Relaxed structures: I4/mmm CaO2(001) on P42/mnm MgSb2O6(001)

2 cells of CaO2(001) on 1 of MgSb2O6(001), with [1-10] along [100]; the film is strained by +0.5% and +0.5% in the plane and −0.2% along its normal. The learned potential PET-MAD placed the film on the substrate, for up to three pairs of terminations. DFT then relaxed up to 6 Å on each side of the interface, with the rest of the substrate held and the rest of the film rigid, and the same atoms of each slab alone.

The interface (12 Ca, 4 Mg, 48 O and 8 Sb atoms), relaxed in r2SCAN+rVV10:
72
Lattice="4.6503 0 0 0 4.6503 0 0 0 50.4" pbc="T T F"
O 1.28 1.277 6.599
O 3.373 3.37 6.596
Sb 0 0 7.035
Mg 2.325 2.324 8.21
O 3.736 0.913 8.512
O 0.914 3.735 8.511
O 1.405 1.403 10.008
O 3.245 3.246 10.007
Sb 0.001 4.649 10.047
O 3.729 0.924 11.512
Sb 2.326 2.325 11.506
O 0.923 3.727 11.513
Mg 0 0 13.076
O 1.437 1.437 13.076
O 3.213 3.213 13.076
Sb 2.325 2.325 14.626
O 3.729 0.921 14.661
O 0.921 3.729 14.661
O 1.404 1.404 16.117
O 3.246 3.246 16.117
Sb 0 0 16.152
O 3.762 0.888 17.702
Mg 2.325 2.325 17.702
O 0.888 3.762 17.702
Sb 0 0 19.266
O 1.4 1.4 19.269
O 3.25 3.25 19.27
Sb 2.325 2.325 20.729
O 3.728 0.924 20.757
O 0.923 3.727 20.757
O 1.418 1.418 22.273
O 3.233 3.236 22.271
Mg 0.002 0 22.518
Sb 2.327 2.329 23.747
O 3.616 1.027 24.09
O 1.022 3.616 24.095
O 1.115 1.318 25.726
O 3.314 3.525 25.708
Ca 3.558 1.067 26.46
Ca 1.108 3.521 26.488
O 1.334 1.108 27.192
O 3.512 3.288 27.175
O 3.458 1.211 29.005
O 1.101 3.561 29.007
Ca 1.143 1.189 29.736
Ca 3.457 3.501 29.76
O 3.49 1.134 30.494
O 1.165 3.459 30.494
O 1.165 1.133 32.301
O 3.49 3.459 32.301
Ca 3.49 1.134 33.053
Ca 1.165 3.459 33.053
O 1.165 1.134 33.804
O 3.49 3.459 33.804
O 3.49 1.133 35.611
O 1.165 3.459 35.611
Ca 1.165 1.134 36.363
Ca 3.49 3.459 36.363
O 3.49 1.134 37.114
O 1.165 3.459 37.114
O 1.165 1.133 38.921
O 3.49 3.459 38.921
Ca 3.479 1.136 39.657
Ca 1.153 3.461 39.657
O 1.145 1.14 40.416
O 3.47 3.465 40.416
O 3.489 1.132 42.254
O 1.164 3.457 42.254
Ca 1.161 1.131 42.941
Ca 3.486 3.456 42.941
O 3.484 1.126 43.762
O 1.159 3.451 43.762

The strained slab of I4/mmm CaO2(001) alone (12 Ca and 24 O atoms), relaxed in r2SCAN+rVV10:
36
Lattice="4.6503 0 0 0 4.6503 0 0 0 32" pbc="T T F"
O 1.172 1.179 6.976
O 3.497 3.504 6.974
Ca 3.492 1.167 7.785
Ca 1.167 3.492 7.786
O 1.166 1.164 8.479
O 3.491 3.49 8.479
O 3.508 1.258 10.299
O 1.183 3.583 10.299
Ca 1.171 1.195 11.024
Ca 3.496 3.52 11.028
O 3.485 1.134 11.784
O 1.16 3.459 11.784
O 1.16 1.134 13.591
O 3.485 3.459 13.591
Ca 3.486 1.134 14.342
Ca 1.161 3.46 14.342
O 1.16 1.134 15.094
O 3.485 3.459 15.094
O 3.485 1.134 16.9
O 1.16 3.459 16.9
Ca 1.161 1.134 17.652
Ca 3.486 3.46 17.652
O 3.485 1.134 18.403
O 1.16 3.459 18.403
O 1.16 1.134 20.21
O 3.485 3.459 20.21
Ca 3.474 1.137 20.946
Ca 1.149 3.462 20.946
O 1.14 1.14 21.706
O 3.465 3.465 21.706
O 3.484 1.132 23.543
O 1.159 3.458 23.543
Ca 1.157 1.131 24.23
Ca 3.482 3.456 24.23
O 3.48 1.127 25.052
O 1.155 3.452 25.052
